Relaxed surfaces of HfTiSc2Ir4 (Immm)

Miller indices refer to the conventional cell with roughly a = 6.9 Å, b = 6.2 Å, c = 6.1 Å. A slab's termination, or an adsorbate's site, needn't be the most stable one. Unless it was free, the lattice is the bulk crystal's, which may come from another functional.

A (101) slab (2 Hf, 8 Ir, 4 Sc and 2 Ti atoms), relaxed in RPBE with the first 8 atoms held:
16
Lattice="5.6209 0 0 2.1397 5.1977 0 0 0 21.9613" pbc="T T F"
Hf 0 0 9.82
Ir 2.81 0 9.82
Ir 1.07 2.599 9.82
Sc 3.88 2.599 9.82
Ti 1.723 1.154 12.141
Ir 4.534 1.154 12.141
Ir 2.793 3.753 12.141
Sc 5.603 3.753 12.141
Sc 1.959 1.312 7.361
Ti 5.802 3.886 7.633
Ir 4.776 1.309 7.677
Ir 3.029 3.918 7.677
Ir 6.488 2.387 14.222
Ir 4.677 5.09 14.222
Hf 3.674 2.461 14.432
Sc 7.504 5.026 14.566

A (101) slab (2 Hf, 8 Ir, 4 Sc and 2 Ti atoms), relaxed in RPBE with the first 8 atoms held:
16
Lattice="5.6209 0 0 2.1397 5.1977 0 0 0 21.9613" pbc="T T F"
Sc 1.959 1.312 6.111
Ir 4.776 1.309 6.427
Ir 3.029 3.918 6.427
Ti 5.802 3.886 6.383
Hf 0 0 8.57
Ir 2.81 0 8.57
Ir 1.07 2.599 8.57
Sc 3.88 2.599 8.57
Ir 4.732 1.29 10.947
Ir 2.994 3.885 10.947
Sc 5.815 3.894 10.898
Ti 1.912 1.28 10.967
Ir 2.755 0.027 13.015
Ir 1.074 2.538 13.015
Hf 3.88 2.599 13.225
Sc 7.714 5.166 13.363

A (101) slab with CO added as an adsorbate (1 C, 2 Hf, 8 Ir, 1 O, 4 Sc and 2 Ti atoms), relaxed in RPBE with the first 8 atoms held:
18
Lattice="5.6209 0 0 2.1397 5.1977 0 0 0 21.9613" pbc="T T F"
Sc 7.504 5.026 6.145
Hf 3.674 2.461 6.28
Ir 6.488 2.387 6.489
Ir 4.677 5.09 6.489
Ti 1.723 1.154 8.57
Ir 4.534 1.154 8.57
Ir 2.793 3.753 8.57
Sc 5.603 3.753 8.57
Sc 3.648 2.472 10.888
Hf 7.595 5.047 10.902
Ir 6.434 2.422 11.032
Ir 4.818 5.1 11.041
Ir 2.804 3.786 13.076
Ti 5.622 3.757 13.133
Ir 4.562 1.197 13.274
Sc 1.747 1.171 13.43
C 4.503 1.207 15.145
O 4.481 1.202 16.318

A (101) slab with CO added as an adsorbate (1 C, 2 Hf, 8 Ir, 1 O, 4 Sc and 2 Ti atoms), relaxed in RPBE with the first 8 atoms held:
18
Lattice="5.6209 0 0 2.1397 5.1977 0 0 0 21.9613" pbc="T T F"
Sc 1.959 1.312 6.111
Ir 4.776 1.309 6.427
Ir 3.029 3.918 6.427
Ti 5.802 3.886 6.383
Hf 0 0 8.57
Ir 2.81 0 8.57
Ir 1.07 2.599 8.57
Sc 3.88 2.599 8.57
Ti 1.895 1.311 10.906
Sc 5.814 3.86 10.87
Ir 4.648 1.24 11.013
Ir 3.043 3.944 11.015
Ir 1.082 2.504 13.002
Hf 3.863 2.569 13.228
Ir 4.905 5.17 13.231
Sc 7.723 5.152 13.363
C 5.016 5.051 15.098
O 5.069 5.004 16.27
